Relaxed structures: amorphous Zn55In29Hf8Mg8 oxide

A learned potential made each cell by melting and quenching, and DFT then relaxed it at 0 K.

A cell of the glass, with its volume free (Hf4In12Mg4O54Zn24), relaxed in r2SCAN+rVV10:
98
Lattice="10.6599 0 0 0 10.6599 0 0 0 10.6599" pbc="T T T"
Zn 5.403 4.822 0.01
Zn 8.996 2.984 0.293
Mg 8.21 6.404 0.294
O 3.072 1.021 0.414
Zn 0.049 5.088 0.542
O 2.352 8.982 0.461
O 3.576 4.83 0.903
O 4.508 7.739 0.891
O 10.32 8.862 0.925
Zn 6.463 1.523 1.094
O 7.495 8.228 1.145
Mg 2.876 6.669 1.192
O 6.612 5.552 1.282
In 1.323 1.502 1.375
O 9.979 1.363 1.504
In 3.95 2.894 1.549
Hf 3.95 9.925 1.574
O 7.804 2.719 1.79
O 9.457 6.027 1.833
O 4.979 0.986 2.161
Zn 1.191 8.782 2.167
In 5.944 7.3 2.359
Zn 6.833 4.171 2.631
In 8.99 8.421 2.579
O 2.105 10.399 2.795
O 2.433 2.412 2.863
O 2.44 7.455 2.935
O 5.029 9.13 3.076
In 8.844 1.657 3.297
O 5.106 3.561 3.279
O 0.489 4.943 3.641
O 8.751 10.227 3.589
O 7.663 7.014 3.719
Hf 9.309 5.617 3.879
Mg 5.039 1.679 3.951
O 10.381 7.603 3.961
Zn 1.421 3.408 4.079
O 8.162 3.924 4.183
Zn 1.465 6.51 4.237
O 4.898 6.57 4.268
Zn 3.781 8.256 4.275
O 0.112 1.857 4.362
O 6.881 1.394 4.466
Zn 4.301 4.749 4.621
In 1.859 0.511 4.779
Zn 6.602 6.752 5.246
O 3.73 1.363 5.387
O 2.603 4.153 5.418
In 7.753 10.266 5.413
O 2.859 9.395 5.594
In 7.117 2.971 5.852
O 9.338 5.769 5.969
Zn 10.188 7.514 5.952
O 5.992 9.303 5.98
Zn 10.217 2.26 6.185
O 5.22 3.831 6.193
O 1.401 6.73 6.233
O 8.53 1.367 6.461
O 9.148 8.998 6.461
Zn 3.548 2.867 6.732
In 4.445 10.553 6.749
Zn 1.454 4.878 6.823
O 0.873 0.986 6.921
O 6.735 6.431 7.042
Zn 2.366 8.138 7.071
O 10.626 3.713 7.444
Zn 5.811 8.08 7.452
Zn 10.52 10.103 7.528
O 5.905 1.076 7.796
O 7.461 3.681 7.822
Zn 5.78 4.877 7.76
In 9.032 5.105 8.029
O 3.232 1.006 8.245
O 2.465 3.684 8.21
Zn 8.38 8.308 8.231
O 3.937 8.701 8.15
In 7.83 1.361 8.481
O 1.219 8.932 8.467
O 8.989 10.1 8.742
Hf 0.932 2.33 8.808
O 4.598 5.631 9.083
O 9.455 6.973 9.07
O 6.661 8.057 9.192
O 9.591 2.051 9.337
Zn 4.8 1.431 9.419
Hf 2.664 10.106 9.49
Zn 4.775 7.505 9.68
O 0.922 0.517 9.833
Zn 2.687 4.808 9.779
Mg 0.423 7.788 9.917
O 8.994 4.71 10.161
O 4.784 10.139 10.335
O 7.511 0.529 10.539
O 1.464 6.242 10.496
Zn 6.648 9.448 10.515
O 5.401 2.83 10.587
O 1.044 3.306 10.628
In 9.622 10.643 10.622

A cell of the glass, with its volume free (Hf3In14Mg3O55Zn25), relaxed in r2SCAN+rVV10:
100
Lattice="10.7448 0 0 0 10.7448 0 0 0 10.7448" pbc="T T T"
O 8.117 2.021 0.067
O 3.503 2.584 0.074
Zn 1.485 5.928 0.081
In 3.888 7.678 0.27
O 3.463 5.642 0.404
O 7.019 7.365 0.534
Zn 1.673 2.967 0.711
Zn 8.911 6.897 0.658
In 0.596 8.915 0.683
O 9.19 4.966 0.805
O 6.395 3.973 0.927
In 3.473 0.606 1.025
O 5.63 1.017 1.075
O 4.178 9.4 1.399
O 1.18 4.65 1.539
O 10.515 2.192 1.717
Mg 7.119 2.32 1.793
O 9.776 8.235 1.944
O 1.787 7.471 2.028
O 1.706 10.22 1.981
Zn 6.248 7.634 2.248
Hf 10.03 4.065 2.425
Zn 2.736 5.726 2.408
O 4.343 7.091 2.449
O 2.554 1.999 2.469
Zn 6.715 5.006 2.458
Zn 5.779 10.717 2.678
In 0.716 1.003 3.135
Hf 3.166 8.707 3.124
O 8.126 3.711 3.157
O 6.799 9.193 3.226
Zn 8.706 9.113 3.294
Zn 0.26 7.54 3.38
O 6.899 1.363 3.54
O 5.135 4.243 3.555
O 10.345 5.717 3.593
O 6.833 6.396 3.799
In 3.309 3.23 3.901
O 4.202 10.365 3.898
O 9.792 10.669 4.049
O 0.376 3.183 4.253
O 2.562 5.144 4.327
O 1.569 8.561 4.503
Zn 8.57 6.194 4.562
Zn 8.151 0.554 4.797
In 6.517 3.022 4.758
O 4.239 7.914 4.846
O 9.391 8.034 4.831
In 4.925 5.892 4.907
O 1.496 0.549 5.019
Zn 5.712 9.149 4.987
O 4.453 2.337 5.412
Hf 0.509 5.006 5.363
In 3.489 0.496 5.68
In 0.162 9.674 5.689
O 7.32 9.779 5.884
Zn 0.857 2.083 6.081
O 9.359 5.239 6.051
Zn 2.705 7.735 6.096
O 6.395 4.606 6.158
O 7.541 1.792 6.276
O 1.216 6.532 6.51
Zn 8.333 8.183 6.503
O 3.978 6.212 6.835
O 1.046 3.81 6.916
O 4.693 10.062 6.911
O 10.32 0.951 7.154
O 2.412 1.35 7.309
In 6.509 0.219 7.382
Zn 8.97 2.274 7.445
O 9.947 8.882 7.411
Zn 8 5.263 7.459
O 1.884 9.153 7.452
Zn 5.684 3.591 7.644
Zn 2.542 5.081 7.647
O 7.321 7.147 7.771
Zn 5.443 6.415 8.032
O 3.898 3.926 8.447
In 0.618 7.505 8.357
Zn 3.624 9.303 8.438
O 8.948 3.818 8.527
In 1.084 0.351 8.617
O 5.75 1.768 8.605
Mg 0.162 3.888 8.701
In 3.623 1.897 8.845
O 1.095 5.525 9.025
O 6.355 4.902 9.059
Zn 9.2 9.491 9.136
O 7.333 10.042 9.148
O 4.871 7.988 9.203
Mg 6.818 8.123 9.519
O 3.011 0.017 9.7
O 0.765 2.335 9.739
O 9.887 7.799 9.935
O 1.936 7.927 10.109
Zn 6.683 0.859 10.226
O 10.533 10.489 10.163
Zn 7.915 4.046 10.275
In 4.784 4.267 10.444
Zn 9.94 1.559 10.703

A cell of the glass, with its volume free (Hf4In12Mg4O54Zn24), relaxed in r2SCAN+rVV10:
98
Lattice="10.7404 0 0 0 10.7404 0 0 0 10.7404" pbc="T T T"
O 0.803 7.964 0.137
Zn 4.644 3.806 0.158
Hf 7.261 1.58 0.262
O 8.348 6.566 0.33
O 8.285 3.442 0.39
Zn 7.874 8.637 0.353
Mg 2.816 1.398 0.722
O 1.131 2.724 0.787
In 0.076 9.892 0.78
O 7.049 10.326 0.835
Zn 5.249 9.536 0.886
O 9.594 0.95 1.124
O 2.842 5.493 1.186
Zn 2.178 7.283 1.269
O 4.024 8.096 1.565
O 4.304 0.28 1.686
O 3.868 2.934 1.689
O 1.597 0.139 1.814
Hf 5.072 6.228 1.899
O 9.24 8.92 1.868
Zn 8.596 7.114 2.249
O 7.091 1.879 2.315
Mg 8.123 3.776 2.325
O 6.375 4.78 2.408
O 6.563 7.605 2.359
Zn 5.162 1.831 2.644
In 8.323 0.056 2.659
In 0.372 1.752 2.666
Zn 2.699 4.131 2.732
In 3.222 9.725 2.917
O 1.64 8.252 2.983
O 9.59 2.956 3.333
O 8.838 5.611 3.311
O 4.043 5.769 3.59
O 10.1 0.153 3.915
O 1.995 2.454 3.875
O 1.37 5.051 3.989
Zn 7.016 5.586 4.041
Zn 2.285 6.728 3.957
Zn 6.357 8.478 4.09
O 7.456 10.108 4.389
Zn 10.296 5.652 4.495
O 4.869 9.665 4.489
O 4.968 1.692 4.626
In 0.489 9.292 4.563
O 2.322 10.256 4.79
Zn 3.077 1.269 5.004
Zn 8.779 3.143 5.027
O 6.435 6.928 5.34
O 0.072 7.407 5.276
O 7.111 4.172 5.41
Zn 4.567 6.249 5.411
In 1.378 3.565 5.542
Zn 9.09 0.14 5.703
Zn 5.392 3.23 5.721
O 3.047 7.397 5.691
Hf 6.126 0.241 5.757
O 7.895 1.662 5.884
O 10.121 4.178 6.017
Zn 3.553 9.24 6.047
O 2.406 1.983 6.714
O 4.742 4.788 6.725
O 10.723 10.472 6.694
In 1.398 6.988 6.869
In 6.834 5.506 7.011
O 7.714 10.171 7.025
O 1.675 4.941 7.092
O 5.101 9.88 7.142
O 5.598 1.858 7.22
O 2.398 9.58 7.719
In 7.553 2.302 7.866
Zn 10.666 4.226 7.917
Hf 1.338 0.722 8.003
Mg 3.326 5.095 8.06
O 0.059 7.703 8.205
In 6.76 8.855 8.223
Zn 9.794 9.581 8.199
O 0.189 2.336 8.446
O 7.846 4.321 8.405
O 6.295 6.882 8.364
Mg 4.222 2.234 8.615
O 2.943 6.892 8.784
Zn 3.993 10.088 8.805
Zn 1.716 8.466 9.192
O 8.58 8.627 9.325
O 3 0.906 9.417
O 8.448 1.312 9.393
O 3.332 3.788 9.432
Zn 4.71 7.034 9.53
O 0.409 10.39 9.518
O 0.043 4.837 9.771
O 5.231 8.965 9.766
In 10.003 6.798 9.882
O 5.696 2.277 10.061
Zn 7.389 5.034 10.249
In 10.108 2.554 10.361
Zn 1.836 4.383 10.603
O 5.475 5.594 10.703

A cell of the glass, with its volume free (Hf3In14Mg3O55Zn25), relaxed in r2SCAN+rVV10:
100
Lattice="10.8228 0 0 0 10.8228 0 0 0 10.8228" pbc="T T T"
In 8.204 2.566 0.087
Zn 5.179 4.26 0.334
In 0.097 0.089 0.541
Zn 2.677 1.95 0.515
O 4.921 6.234 0.531
In 0.708 7.794 0.524
O 9.41 6.249 0.731
O 1.527 5.776 0.808
Mg 8.651 8.268 0.872
O 4.967 9.264 1.024
In 5.962 0.344 1.291
O 9.791 3.339 1.267
O 7.817 10.02 1.276
O 1.6 9.574 1.407
O 3.996 1.139 1.858
O 7.308 1.783 2.081
O 1.857 2.971 2.097
O 7.307 7.176 2.076
O 10.207 8.147 2.272
In 3.471 9.89 2.328
O 5.397 3.947 2.413
Zn 5.678 5.974 2.435
O 10.382 0.54 2.512
Zn 1.675 5.054 2.548
Zn 6.116 8.545 2.634
Zn 8.476 0.239 2.946
In 9.215 6.281 2.894
In 10.745 2.659 3.003
In 3.691 2.911 3.123
Zn 0.422 9.563 3.148
O 5.535 10.192 3.444
Hf 7.057 3.247 3.473
O 10.812 4.915 3.486
O 4.73 7.279 3.547
O 3.058 4.812 3.844
O 7.575 5.132 3.837
O 2.345 10.017 4.025
O 8.911 2.579 4.06
O 1.741 7.397 4.457
O 0.754 1.939 4.937
Hf 3.535 6.43 4.916
O 8.25 10.537 4.902
O 9.343 6.852 4.969
Zn 2.399 0.799 5.051
O 3.511 2.351 5.13
O 0.001 9.801 5.091
Zn 6.332 9.811 5.129
Zn 0.311 5.999 5.182
O 6.452 2.889 5.314
Zn 7.248 6.301 5.472
In 9.152 8.735 5.714
Mg 10.28 0.715 5.82
Hf 1.782 8.951 5.796
In 8.733 3.485 5.902
In 1.623 3.5 6.026
O 5.218 5.806 6.064
O 7.122 8.159 6.121
Zn 5.007 1.748 6.198
O 2.08 5.473 6.294
O 10.49 4.421 6.409
O 3.26 7.768 6.591
O 2.866 10.493 6.624
O 5.834 0.083 6.702
Zn 7.678 0.453 7.04
O 9.046 1.765 7.012
Zn 5.975 4.248 6.95
O 7.784 5.031 7.021
O 0.366 8.148 7.126
O 0.344 0.204 7.685
Zn 4.602 6.749 7.686
O 4.952 2.921 7.79
Zn 4.418 9.887 7.806
O 1.77 2.673 7.927
Zn 9.502 5.146 8.024
In 1.662 6.672 8.089
Zn 7.146 8.28 8.146
O 8.445 9.759 8.074
Zn 2.199 0.637 8.381
Zn 10.445 9.386 8.494
Zn 3.277 3.672 8.644
O 5.239 8.306 8.57
In 10.572 1.969 8.683
O 3.447 5.579 8.766
O 10.812 5.989 9.096
O 3.866 0.264 9.206
Zn 5.086 1.705 9.34
O 9.512 3.622 9.335
O 2.163 7.807 9.827
Zn 8.075 10.396 10.017
O 7.418 7.767 10.062
O 9.393 0.984 10.19
O 6.671 1.079 10.218
O 1.282 1.322 10.222
O 3.94 3.072 10.409
O 10.142 9.133 10.403
Mg 5.462 7.98 10.499
Zn 3.158 6.295 10.605
O 7.018 4.244 10.709
Zn 7.638 5.986 10.737
In 10.639 4.732 10.801

A cell of the glass, with its volume free (Hf4In12Mg4O54Zn24), relaxed in r2SCAN+rVV10:
98
Lattice="10.6733 0 0 0 10.6733 0 0 0 10.6733" pbc="T T T"
O 3.118 1.584 0.076
O 5.326 6.397 0.061
O 8.209 2.735 0.176
O 0.192 5.198 0.181
In 4.828 0.533 0.342
Zn 10.461 9.932 0.629
O 4.47 9.239 0.879
O 6.778 10.617 0.941
In 9.064 4.573 1.13
Zn 2.569 8.913 1.202
Zn 1.297 1.45 1.327
In 3.582 3.29 1.349
O 2.483 6.958 1.42
Zn 7.593 1.527 1.533
Zn 0.648 6.538 1.565
O 7.504 7.759 1.615
Zn 6.121 6.045 1.792
O 10.67 8.58 2.064
O 10.439 0.55 2.244
O 4.897 1.781 2.198
O 7.405 4.686 2.439
O 2.329 10.521 2.353
O 4.573 4.644 2.529
In 6.06 9.182 2.459
O 9.837 6.114 2.73
O 2.249 2.488 2.79
O 10.12 3.572 2.861
Zn 3.413 6.315 3.075
O 5.146 7.289 3.079
Hf 8.901 7.909 3.069
O 7.437 1.871 3.37
In 5.94 3.304 3.546
Hf 3.579 0.974 3.634
O 7.865 9.609 3.589
Hf 0.818 9.84 3.617
In 9.455 1.833 3.761
Zn 1.167 3.785 3.802
O 2.247 8.259 3.936
O 4.704 9.992 3.929
O 2.119 5.396 4.234
In 8.73 4.899 4.279
Zn 6.091 6.585 4.597
O 7.996 6.952 4.643
O 10.282 8.469 4.653
O 10.307 0.363 4.965
O 4.397 2.213 5.048
O 6.528 4.703 4.973
O 2.346 10.667 5.042
In 0.952 6.887 5.078
Hf 3.63 8.876 5.335
Zn 8.749 9.842 5.26
O 9.154 3.138 5.407
O 1.244 2.868 5.693
O 10.077 5.719 5.837
O 4.922 7.409 5.914
Zn 3.054 3.284 6.103
Zn 1.071 0.987 6.277
O 2.199 7.796 6.579
Zn 8.905 7.099 6.679
Zn 0.076 4.078 6.78
O 8.206 9.045 6.866
O 4.711 9.844 6.86
Zn 8.507 2.364 6.981
O 6.568 2.509 7.029
In 6.078 4.568 6.968
In 5.01 1.162 7.131
O 3.982 4.643 7.093
In 6.257 8.331 7.255
Mg 2.852 6.149 7.548
O 7.118 6.332 7.567
O 3.179 1.944 7.85
O 0.822 10.527 7.83
O 1.238 5.098 8.124
Zn 9.584 9.806 8.178
O 9.424 3.791 8.262
O 10.222 7.626 8.258
O 8.629 0.976 8.363
In 1.455 8.526 8.512
Zn 3.938 3.478 8.826
Mg 10.044 5.718 9.014
O 5.813 4.049 9.1
O 3.229 7.401 9.089
Zn 1.933 0.89 9.222
O 5.783 0.955 9.196
Zn 6.971 2.544 9.259
O 6.57 8.668 9.275
Zn 9.628 2.234 9.498
Zn 6.694 5.7 9.545
Zn 7.393 10.491 9.637
Zn 1.239 3.963 9.731
Zn 4.87 8.174 9.99
O 9.084 9.552 10.092
O 0.685 2.137 10.222
O 8.435 5.987 10.237
O 3.068 4.325 10.327
O 1.546 9.682 10.323
Mg 8.082 7.907 10.416
Mg 3.4 6.167 10.609

A cell of the glass, with its volume free (Hf3In14Mg3O55Zn25), relaxed in r2SCAN+rVV10:
100
Lattice="10.7849 0 0 0 10.7849 0 0 0 10.7849" pbc="T T T"
Zn 6.834 5.678 0.122
O 0.195 8.658 0.102
O 1.757 0.004 0.19
Zn 4.914 2.147 0.339
O 6.914 2.5 0.269
Zn 10.056 3.343 0.347
Zn 3.669 6.615 0.312
O 8.51 6.579 0.507
O 0.045 5.127 0.65
In 7.515 0.462 0.71
Zn 5.04 9.214 0.836
O 9.604 0.961 1.045
O 5.214 0.354 1.089
Zn 1.875 1.749 1.068
O 3.2 8.384 1.138
Zn 7.848 8.218 1.391
In 0.032 10.107 1.574
Zn 1.497 5.02 1.817
Zn 9.448 5.562 1.95
O 6.214 5.106 1.953
O 3.202 5.953 2.033
O 2.337 3.328 2.243
O 9.277 3.53 2.216
O 5.088 2.627 2.407
In 7.168 3.192 2.362
O 6.067 8.185 2.366
O 9.093 9.139 2.555
O 1.031 1.054 2.733
O 7.31 0.992 2.828
In 4.212 4.381 2.773
Mg 2.351 7.655 2.77
Zn 9.88 1.783 2.872
O 0.993 9.021 3.101
O 0.774 6.336 3.237
In 5.227 0.759 3.293
Zn 6.79 6.453 3.278
O 8.743 6.319 3.522
Zn 10.186 7.874 3.738
O 3.962 10.028 3.791
Mg 8.331 10.419 3.789
Zn 1.477 2.68 3.875
Zn 4.924 8.333 3.972
In 1.933 10.528 4.174
O 7.362 3.929 4.346
O 9.758 0.787 4.478
O 3.245 7.426 4.631
O 3.599 4.522 4.82
In 9.234 4.744 4.78
O 0.469 3.987 4.888
In 1.815 5.681 4.931
O 6.146 7.071 5.055
O 2.24 1.574 5.269
O 5.27 1.595 5.348
O 7.473 10.113 5.461
O 9.493 7.911 5.593
Zn 6.644 2.983 5.791
Zn 4.877 5.806 5.831
Zn 7.556 8.184 6.006
O 1.207 9.672 5.955
In 3.639 2.733 6.322
In 9.253 0.6 6.439
In 2.93 8.384 6.55
O 1.349 6.791 6.611
In 6.034 0.083 6.743
O 9.387 4.394 6.751
Zn 0.287 3.426 6.91
O 5.269 4.04 6.867
O 4.206 9.911 6.945
Zn 1.612 0.49 7.031
O 7.685 1.875 6.99
Hf 10.658 8.239 7.177
O 0.035 1.566 7.494
O 2.104 4.076 7.54
O 4.106 6.623 7.533
O 6.761 8.781 7.733
O 9.554 9.783 7.776
O 2.954 1.495 8.017
Zn 2.189 5.927 8.187
O 1.605 8.893 8.295
Zn 8.827 5.057 8.419
O 9.795 6.811 8.405
O 5.751 1.185 8.641
Zn 5.261 8.02 8.638
Zn 4.102 0.154 8.765
In 4.965 4.871 8.762
Hf 7.394 2.421 8.998
Zn 8.005 9.597 8.991
Zn 2.344 2.947 9.215
O 7.023 4.572 9.152
Mg 10.306 1.413 9.424
O 9.271 3.268 9.366
O 8.417 0.737 9.457
O 4.173 9.275 9.69
O 2.005 6.706 9.928
O 4.025 3.536 10.099
O 5.271 6.534 10.063
Hf 2.168 8.999 10.241
In 10.525 6.795 10.31
O 0.9 2.52 10.372
O 7.177 9.329 10.742
